Relaxed surfaces of VBe3Ir4 (Pmmn)

Miller indices refer to the conventional cell with roughly a = 5.6 Å, b = 4.0 Å, c = 8.1 Å. A slab's termination, or an adsorbate's site, needn't be the most stable one. Unless it was free, the lattice is the bulk crystal's, which may come from another functional.

A (001) slab (12 Be, 16 Ir and 4 V atoms), relaxed in r2SCAN:
32
Lattice="4.0649 0 0 0 5.7015 0 0 0 28.6275" pbc="T T F"
V 1.016 1.425 7.297
Be 1.016 4.276 7.328
Ir 3.049 2.954 7.381
Ir 3.049 5.599 7.381
Be 3.049 1.425 9.184
Ir 1.016 0.003 9.34
Ir 1.016 2.847 9.34
Be 3.049 4.276 9.358
Ir 3.049 0.034 11.249
Ir 3.049 2.816 11.249
Be 1.016 1.425 11.283
Be 1.016 4.276 11.322
V 3.049 4.276 13.207
Ir 1.016 0.027 13.28
Be 3.049 1.425 13.322
Ir 1.016 2.824 13.28
Ir 3.049 2.877 15.347
Be 1.016 4.276 15.306
Ir 3.049 5.675 15.347
V 1.016 1.425 15.421
Be 3.049 1.425 17.305
Be 3.049 4.276 17.345
Ir 1.016 2.885 17.378
Ir 1.016 5.667 17.378
Be 1.016 1.425 19.27
Ir 3.049 2.854 19.287
Ir 3.049 5.698 19.287
Be 1.016 4.276 19.444
Ir 1.016 0.103 21.246
Ir 1.016 2.748 21.246
Be 3.049 1.425 21.299
V 3.049 4.276 21.33

A (001) slab (12 Be, 16 Ir and 4 V atoms), relaxed in r2SCAN:
32
Lattice="4.0649 0 0 0 5.7015 0 0 0 28.7422" pbc="T T F"
Be 1.016 4.276 7.328
Ir 3.049 0.071 7.372
Be 1.016 1.425 7.371
Ir 3.049 2.78 7.372
V 3.049 4.276 9.203
Ir 1.016 0.025 9.33
Ir 1.016 2.826 9.33
Be 3.049 1.425 9.369
Ir 3.049 2.877 11.371
Be 1.016 4.276 11.379
Ir 3.049 5.675 11.371
V 1.016 1.425 11.462
Be 3.049 1.425 13.321
Ir 1.016 2.876 13.419
Be 3.049 4.276 13.383
Ir 1.016 5.676 13.419
Ir 3.049 0.025 15.323
Ir 3.049 2.826 15.323
Be 1.016 1.425 15.359
Be 1.016 4.276 15.421
V 3.049 4.276 17.28
Ir 1.016 0.027 17.371
Be 3.049 1.425 17.364
Ir 1.016 2.824 17.371
Ir 3.049 2.875 19.412
Be 1.016 4.276 19.374
Ir 3.049 5.677 19.412
V 1.016 1.425 19.539
Be 3.049 1.425 21.415
Ir 1.016 2.921 21.37
Be 3.049 4.276 21.371
Ir 1.016 5.631 21.37

A (010) slab (18 Be, 24 Ir and 6 V atoms), relaxed in r2SCAN:
48
Lattice="5.7015 0 0 0 8.0465 0 0 0 24.7224" pbc="T T F"
Be 4.276 0.897 7.147
V 1.425 1.121 7.218
Ir 0.036 6.997 7.29
Ir 2.814 6.997 7.29
Ir 2.937 3.034 7.437
Ir 5.615 3.034 7.437
Be 4.276 5.103 7.436
Be 1.425 4.947 7.463
V 4.276 6.977 9.206
Be 1.425 7.06 9.229
Ir 2.877 1.046 9.293
Ir 5.675 1.046 9.293
Be 1.425 2.994 9.34
Be 4.276 3.064 9.421
Ir 0.032 4.994 9.4
Ir 2.819 4.994 9.4
V 1.425 1.066 11.333
Ir 0.015 7.028 11.332
Ir 2.835 7.028 11.332
Be 4.276 1.005 11.375
Ir 2.872 3.049 11.371
Ir 5.68 3.049 11.371
Be 1.425 5.019 11.378
Be 4.276 5.069 11.362
Be 4.276 3.027 13.344
Be 1.425 7.042 13.348
Ir 2.866 1.018 13.39
Ir 5.686 1.018 13.39
Be 1.425 2.977 13.361
Ir 0.021 4.997 13.351
Ir 2.829 4.997 13.351
V 4.276 6.981 13.389
Ir 2.883 3.053 15.322
Ir 5.669 3.053 15.322
Be 1.425 4.983 15.301
Be 4.276 5.053 15.382
Ir 0.027 7.001 15.429
Ir 2.824 7.001 15.429
Be 4.276 0.986 15.493
V 1.425 1.07 15.516
Be 1.425 2.943 17.287
Be 4.276 3.099 17.26
Ir 0.086 5.013 17.285
Ir 2.764 5.013 17.285
Ir 2.887 1.049 17.432
Ir 5.665 1.049 17.432
V 4.276 6.926 17.504
Be 1.425 7.149 17.575

A (212) slab (36 Be, 48 Ir and 12 V atoms), relaxed in r2SCAN:
96
Lattice="9.8617 0 0 3.2963 9.3668 0 0 0 24.7569" pbc="T T F"
Be 1.766 1.01 7.276
Ir 4.206 1.168 7.337
Ir 9.115 1.297 7.347
Be 4.901 3.485 7.319
V 3.242 5.789 7.252
V 6.715 8.106 7.315
Be 11.609 8.27 7.308
Ir 2.381 3.417 7.357
Be 9.789 3.665 7.447
Be 8.184 5.878 7.395
Ir 10.658 5.941 7.446
Ir 4.165 8.134 7.358
Be 6.644 1.161 7.456
Ir 7.381 3.534 7.489
Ir 5.806 5.755 7.453
Ir 9.154 8.153 7.462
V 9.798 0.015 9.198
Be 4.92 0.039 9.311
V 3.372 2.276 9.287
Be 8.246 2.378 9.34
Be 1.651 4.655 9.31
Ir 4.126 4.667 9.324
Be 4.947 6.978 9.306
Ir 12.289 7 9.339
Ir 7.357 0.022 9.4
Ir 10.685 2.347 9.356
Ir 5.82 2.362 9.406
Be 6.62 4.683 9.435
Ir 9.033 4.721 9.39
Ir 7.426 7.032 9.421
Be 9.838 7.03 9.436
Ir 5.79 9.308 9.369
Ir 4.148 8.198 11.324
Ir 9.037 8.233 11.348
Ir 4.126 1.149 11.39
Be 1.646 1.177 11.366
Be 6.545 1.198 11.388
Ir 9.006 1.169 11.368
Ir 2.479 3.482 11.388
Be 4.908 3.502 11.372
Ir 7.356 3.523 11.406
V 9.803 3.526 11.366
V 3.356 5.821 11.389
Be 8.24 5.85 11.424
Ir 5.801 5.861 11.361
Ir 10.688 5.874 11.355
Be 6.614 8.197 11.396
Be 11.52 8.199 11.384
Be 4.918 7.045 13.333
V 0.058 0.002 13.391
Ir 2.506 0.005 13.351
Be 4.953 0.026 13.384
Ir 7.383 0.046 13.368
Be 3.316 2.33 13.369
Ir 0.856 2.36 13.389
Ir 5.736 2.379 13.367
Be 8.215 2.351 13.391
Ir 4.121 4.662 13.409
Be 6.544 4.698 13.361
Ir 9.01 4.696 13.432
Be 11.5 4.696 13.373
Ir 2.47 7.021 13.402
Ir 7.357 7.033 13.396
V 9.802 7.074 13.368
Be 3.32 5.865 15.321
Ir 5.732 5.863 15.335
Be 6.538 8.212 15.322
Be 1.616 1.15 15.417
Ir 4.041 1.166 15.35
Ir 9.039 1.181 15.401
Ir 2.504 3.506 15.357
Be 4.942 3.489 15.446
Ir 7.368 3.587 15.388
Ir 10.731 5.895 15.418
Ir 4.125 8.174 15.367
Ir 9.032 8.228 15.433
Be 11.507 8.24 15.447
V 6.49 1.252 15.47
Be 8.211 5.917 15.451
V 9.925 3.513 15.559
Be 3.218 2.367 17.301
Ir 4.004 4.742 17.295
Ir 2.5 6.954 17.311
Ir 7.352 7.139 17.303
Be 3.369 9.229 17.31
Ir 5.777 9.361 17.268
Be 4.96 0.044 17.438
Ir 7.481 0.112 17.4
Ir 10.609 2.231 17.41
Ir 5.656 2.36 17.42
Be 11.411 4.625 17.449
V 6.443 4.789 17.441
Ir 8.993 4.761 17.399
Be 4.974 7.017 17.362
Be 8.095 2.518 17.481
V 9.916 7.106 17.505

A (011) slab (18 Be, 24 Ir and 6 V atoms), relaxed in r2SCAN:
48
Lattice="5.7015 0 0 0 9.0149 0 0 0 24.5739" pbc="T T F"
Ir 2.87 0.515 7.349
Ir 5.683 0.515 7.349
Be 1.425 4.977 7.687
Be 4.276 5.163 7.732
V 1.425 2.249 8.138
Be 4.276 2.328 8.068
Ir 0.091 6.754 8.327
Ir 2.76 6.754 8.327
V 4.276 8.526 9.025
Ir 2.879 4.028 9.12
Ir 5.673 4.028 9.12
Be 1.425 8.696 9.081
Ir 2.881 1.424 10.032
Ir 5.672 1.424 10.032
Be 4.276 5.871 10.015
Be 1.425 5.783 10.069
Be 1.425 3.132 10.947
Ir 0.021 7.642 10.934
Ir 2.83 7.642 10.934
Be 4.276 3.175 10.996
Be 4.276 0.425 11.836
V 1.425 0.506 11.835
Ir 0.023 4.912 11.822
Ir 2.828 4.912 11.822
V 4.276 6.676 12.739
Be 1.425 6.757 12.738
Ir 2.874 2.27 12.752
Ir 5.678 2.27 12.752
Be 1.425 4.007 13.578
Be 4.276 4.05 13.627
Ir 2.872 8.555 13.64
Ir 5.68 8.555 13.64
Be 4.276 1.399 14.505
Ir 0.03 5.758 14.541
Ir 2.821 5.758 14.541
Be 1.425 1.311 14.559
Ir 0.029 3.154 15.454
Ir 2.822 3.154 15.454
Be 4.276 7.501 15.493
V 1.425 7.67 15.549
Ir 2.942 0.428 16.247
Ir 5.61 0.428 16.247
V 4.276 4.934 16.436
Be 1.425 4.854 16.506
Be 1.425 2.019 16.842
Be 4.276 2.205 16.887
Ir 0.019 6.667 17.225
Ir 2.832 6.667 17.225

A (100) slab (12 Be, 16 Ir and 4 V atoms), relaxed in r2SCAN with the first 16 atoms held:
32
Lattice="4.0649 0 0 0 8.0465 0 0 0 24.5658" pbc="T T F"
Ir 1.016 1.027 10.131
Ir 3.049 3.068 10.131
Ir 1.016 4.979 10.187
Ir 3.049 7.019 10.187
V 3.049 1.108 11.584
Be 1.016 2.977 11.584
Be 3.049 5.009 11.584
Be 1.016 7.034 11.584
Ir 1.016 1.027 13.038
Ir 3.049 3.068 13.038
Ir 1.016 4.979 12.981
Ir 3.049 7.019 12.982
Be 3.049 1.013 14.435
Be 1.016 3.037 14.435
Be 3.049 5.069 14.435
V 1.016 6.938 14.435
Ir 3.049 7.037 7.323
Ir 1.016 4.831 7.424
Ir 1.016 1.16 7.456
Ir 3.049 3.029 7.501
V 1.016 6.974 8.527
Be 3.049 0.968 8.678
Be 3.049 5.072 8.69
Be 1.016 3.027 8.869
Ir 3.049 3.019 15.938
Ir 1.016 1.007 15.966
Ir 1.016 4.996 15.95
Ir 3.049 7.039 15.99
Be 1.016 3.018 17.039
Be 3.049 5.007 17.014
Be 1.016 6.98 17.109
V 3.049 1.047 17.293

A (201) slab (24 Be, 32 Ir and 8 V atoms), relaxed in r2SCAN:
64
Lattice="4.0649 0 0 0 17.073 0 0 0 24.6754" pbc="T T F"
Ir 3.049 6.525 7.407
Be 1.016 2.402 7.557
Ir 3.049 14.93 7.589
Be 1.016 11.196 7.68
V 3.049 0.234 7.899
Be 3.049 8.938 8.042
Ir 1.016 4.631 8.093
Ir 1.016 13.414 8.214
V 1.016 7.139 8.417
Ir 3.049 2.842 8.505
Ir 3.049 11.454 8.601
Be 1.016 15.733 8.612
Ir 1.016 0.899 9.226
Ir 1.016 9.49 9.214
Be 3.049 5.206 9.283
Be 3.049 13.676 9.558
Be 1.016 3.288 10.025
Ir 3.049 7.603 10.001
Be 1.016 11.853 10.028
Ir 3.049 16.105 10.035
Be 3.049 1.489 10.537
Ir 1.016 5.721 10.59
V 3.049 10.061 10.597
Ir 1.016 14.194 10.804
Ir 3.049 3.821 11.218
Be 1.016 8.1 11.272
V 1.016 16.515 11.406
Ir 3.049 12.378 11.455
Ir 1.016 1.897 11.94
Be 3.049 6.152 11.909
Ir 1.016 10.476 12.026
Be 3.049 14.712 12.139
Be 1.016 4.265 12.536
Ir 3.049 8.501 12.649
Ir 3.049 0.007 12.736
Be 1.016 12.825 12.767
Ir 1.016 6.599 13.221
V 3.049 2.462 13.269
Be 3.049 10.877 13.403
Ir 1.016 15.156 13.458
Ir 3.049 4.783 13.872
Be 1.016 0.415 14.139
V 1.016 8.916 14.079
Ir 3.049 13.256 14.085
Ir 1.016 2.872 14.64
Be 3.049 7.124 14.647
Ir 1.016 11.374 14.674
Be 3.049 15.689 14.65
Be 1.016 5.301 15.117
Ir 3.049 1.005 15.449
Be 1.016 13.771 15.392
Ir 3.049 9.487 15.461
Be 3.049 3.244 16.063
Ir 1.016 7.523 16.075
Ir 1.016 16.135 16.17
V 3.049 11.838 16.258
Ir 3.049 5.563 16.461
Be 1.016 10.039 16.634
Ir 3.049 14.346 16.582
V 1.016 1.67 16.777
Be 3.049 7.781 16.996
Ir 1.016 4.047 17.087
Be 3.049 16.575 17.118
Ir 1.016 12.452 17.269

A (111) slab (24 Be, 32 Ir and 8 V atoms), relaxed in r2SCAN:
64
Lattice="7.0022 0 0 2.3598 8.7006 0 0 0 26.0538" pbc="T T F"
Ir 4.097 1.189 7.443
Be 3.012 3.339 7.389
Be 7.507 7.59 7.539
Ir 1.729 5.451 7.592
V 1.776 0.848 8.002
Ir 7.641 3.184 8.141
Be 6.38 5.228 8.131
Ir 5.245 7.369 8.25
V 5.309 2.941 8.641
Ir 6.44 0.583 8.691
Ir 4.062 5.041 8.751
Be 2.848 7.172 8.831
Be 4.123 0.338 9.608
Ir 2.917 2.499 9.586
Be 1.754 4.683 9.725
Ir 7.574 6.818 9.669
Be 0.612 2.19 10.31
Ir 6.427 4.384 10.424
Ir 4.142 8.673 10.353
Be 5.277 6.463 10.464
Be 4.087 4.051 11.032
V 8.789 8.379 11.046
Ir 5.303 1.922 11.074
Ir 2.963 6.192 11.146
V 2.954 1.642 11.897
Ir 1.744 3.776 11.885
Be 7.587 5.912 11.921
Ir 6.421 8.07 11.876
Ir 0.577 1.275 12.635
Ir 5.23 5.555 12.649
Be 6.441 3.442 12.658
Be 4.105 7.766 12.688
Be 5.257 0.934 13.365
Ir 4.132 3.146 13.405
Be 2.921 5.259 13.396
Ir 8.785 7.425 13.419
Be 1.775 2.789 14.133
Ir 2.941 0.63 14.178
Ir 7.618 4.925 14.169
V 6.408 7.059 14.157
Ir 6.399 2.508 14.908
V 0.573 0.322 15.007
Be 5.275 4.65 15.022
Ir 4.059 6.779 14.98
Be 4.085 2.237 15.59
Ir 2.935 4.316 15.629
Ir 5.22 0.027 15.701
Be 8.75 6.51 15.744
Be 7.608 4.018 16.329
Ir 1.788 1.882 16.385
Be 5.239 8.362 16.446
Ir 6.445 6.201 16.468
Be 6.514 1.528 17.223
Ir 5.3 3.66 17.303
V 4.053 5.76 17.413
Ir 2.922 8.118 17.363
Ir 4.117 1.331 17.803
Be 2.982 3.473 17.923
Ir 1.721 5.516 17.913
V 7.586 7.853 18.052
Be 1.855 1.111 18.515
Ir 7.633 3.25 18.462
Ir 5.265 7.512 18.611
Be 6.35 5.362 18.665

A (012) slab (24 Be, 32 Ir and 8 V atoms), relaxed in r2SCAN with the first 24 atoms held:
64
Lattice="5.7015 0 0 0 11.4386 0 0 0 26.0565" pbc="T T F"
Ir 0.028 7.114 11.519
Ir 2.823 7.114 11.519
Ir 0.028 9.994 11.54
Ir 2.823 9.994 11.54
Ir 2.879 1.445 11.57
Ir 5.673 1.445 11.57
Ir 2.879 4.325 11.591
Ir 5.673 4.325 11.591
V 4.276 8.492 12.912
Be 1.425 2.817 12.956
Be 4.276 2.859 12.999
Be 1.425 5.691 12.971
Be 4.276 5.733 13.013
Be 1.425 8.559 12.98
Be 4.276 11.429 12.99
V 1.425 0.057 13.058
Ir 0.028 4.224 14.379
Ir 2.823 4.224 14.379
Ir 0.028 7.105 14.399
Ir 2.823 7.105 14.399
Ir 2.879 9.994 14.43
Ir 5.673 9.994 14.43
Ir 2.879 1.436 14.45
Ir 5.673 1.436 14.45
Be 4.276 8.465 7.93
Ir 0.005 1.475 8.735
Ir 2.846 1.475 8.735
Ir 2.957 4.401 8.803
Ir 5.596 4.401 8.803
Ir 0.082 7.057 8.823
Ir 2.769 7.057 8.823
Ir 0.107 9.926 8.804
Ir 2.743 9.926 8.804
V 4.276 11.394 9.915
V 1.425 3.004 9.976
Be 1.425 0.16 10.128
Be 4.276 2.903 10.107
Be 4.276 8.486 10.114
Be 1.425 5.576 10.184
Be 4.276 5.795 10.183
Be 1.425 8.493 10.157
Be 4.276 0.014 15.801
Be 1.425 2.835 15.765
Be 4.276 2.885 15.815
V 4.276 5.626 15.79
Be 1.425 5.7 15.866
Be 4.276 8.463 15.857
V 1.425 8.568 15.863
Be 1.425 11.354 15.85
Ir 0.007 1.383 17.276
Ir 2.844 1.383 17.276
Ir 2.916 9.976 17.261
Ir 5.636 9.976 17.261
Ir 0.034 4.21 17.365
Ir 2.817 4.21 17.365
Ir 0 7.079 17.363
Ir 2.851 7.079 17.363
Be 1.425 11.338 18.289
Be 1.425 8.658 18.402
Be 4.276 11.429 18.365
Be 1.425 2.694 18.475
Be 4.276 5.659 18.521
V 4.276 2.769 18.642
V 1.425 5.721 18.749

A (112) slab (30 Be, 40 Ir and 10 V atoms), relaxed in r2SCAN with the first 32 atoms held:
80
Lattice="7.0022 0 0 -2.2826 10.4195 0 0 0 26.7714" pbc="T T F"
Ir 2.973 6.463 11.139
Ir 0.567 1.329 11.16
Ir 1.747 3.957 11.178
Ir 4.153 9.09 11.158
V 1.789 8.512 11.733
Be 5.252 0.782 11.802
Be -0.571 3.397 11.81
Be 0.609 6.017 11.823
Ir 5.248 5.432 12.392
Ir -0.574 8.06 12.411
Ir 2.934 0.257 12.463
Ir 4.114 2.884 12.481
Be 1.751 2.299 13.05
Be 2.93 4.92 13.063
Be 4.11 7.535 13.071
V -1.712 10.224 13.141
Ir 6.389 1.854 13.734
Ir 0.613 4.36 13.695
Ir 1.793 6.987 13.714
Ir 2.927 9.646 13.716
V -0.571 6.41 14.289
Be 4.072 1.294 14.366
Be 5.252 3.915 14.379
Be 0.609 9.099 14.358
Ir 2.888 3.329 14.948
Ir 1.754 0.782 15.038
Ir 4.068 5.957 14.967
Ir -1.708 8.574 15.019
Be 6.393 0.196 15.606
Be 0.571 2.817 15.619
Be 1.751 5.432 15.627
V 2.93 8.121 15.697
Ir 6.496 1.921 7.427
Ir 0.707 4.51 7.547
Ir 2.748 9.6 7.51
Ir 1.796 7.001 7.599
Be 4.224 1.441 7.95
V 5.343 4.061 7.969
Be -0.54 6.429 8.056
Be 0.543 9.008 8.148
Ir 2.932 3.374 8.502
Ir 1.885 0.757 8.551
Ir 4.095 6.064 8.579
Ir -1.712 8.486 8.666
V 6.489 0.195 9.035
Be 0.648 2.887 9.246
Be 2.907 8.082 9.318
Be 1.779 5.488 9.377
Ir 5.309 2.384 9.901
Ir 0.554 7.517 9.929
Ir 1.794 10.175 9.904
Ir -0.577 4.962 9.959
Be 4.057 4.394 10.397
V 2.931 1.914 10.473
Be 5.272 6.989 10.54
Be -0.544 9.689 10.459
Ir 5.285 2.274 16.221
Ir 1.761 10.187 16.247
Ir -0.529 4.875 16.279
Ir 0.588 7.527 16.275
Be -0.607 9.648 16.833
Be 2.935 1.854 16.926
V 4.079 4.309 16.872
Be 5.234 6.96 16.933
Ir 0.485 1.289 17.573
Ir 1.657 3.849 17.599
Ir 2.876 6.49 17.64
Ir 4.044 9.145 17.616
Be 5.196 0.746 18.119
Be -0.642 3.328 18.223
Be 1.822 8.547 18.218
V 0.55 6.02 18.323
Ir 2.823 0.2 18.677
Ir -0.534 8.14 18.665
Ir 4.043 2.823 18.795
Ir 5.219 5.408 18.771
Be 4.314 7.498 19.143
Be 3.016 4.807 19.244
Be -1.623 10.112 19.2
V 1.803 2.166 19.421
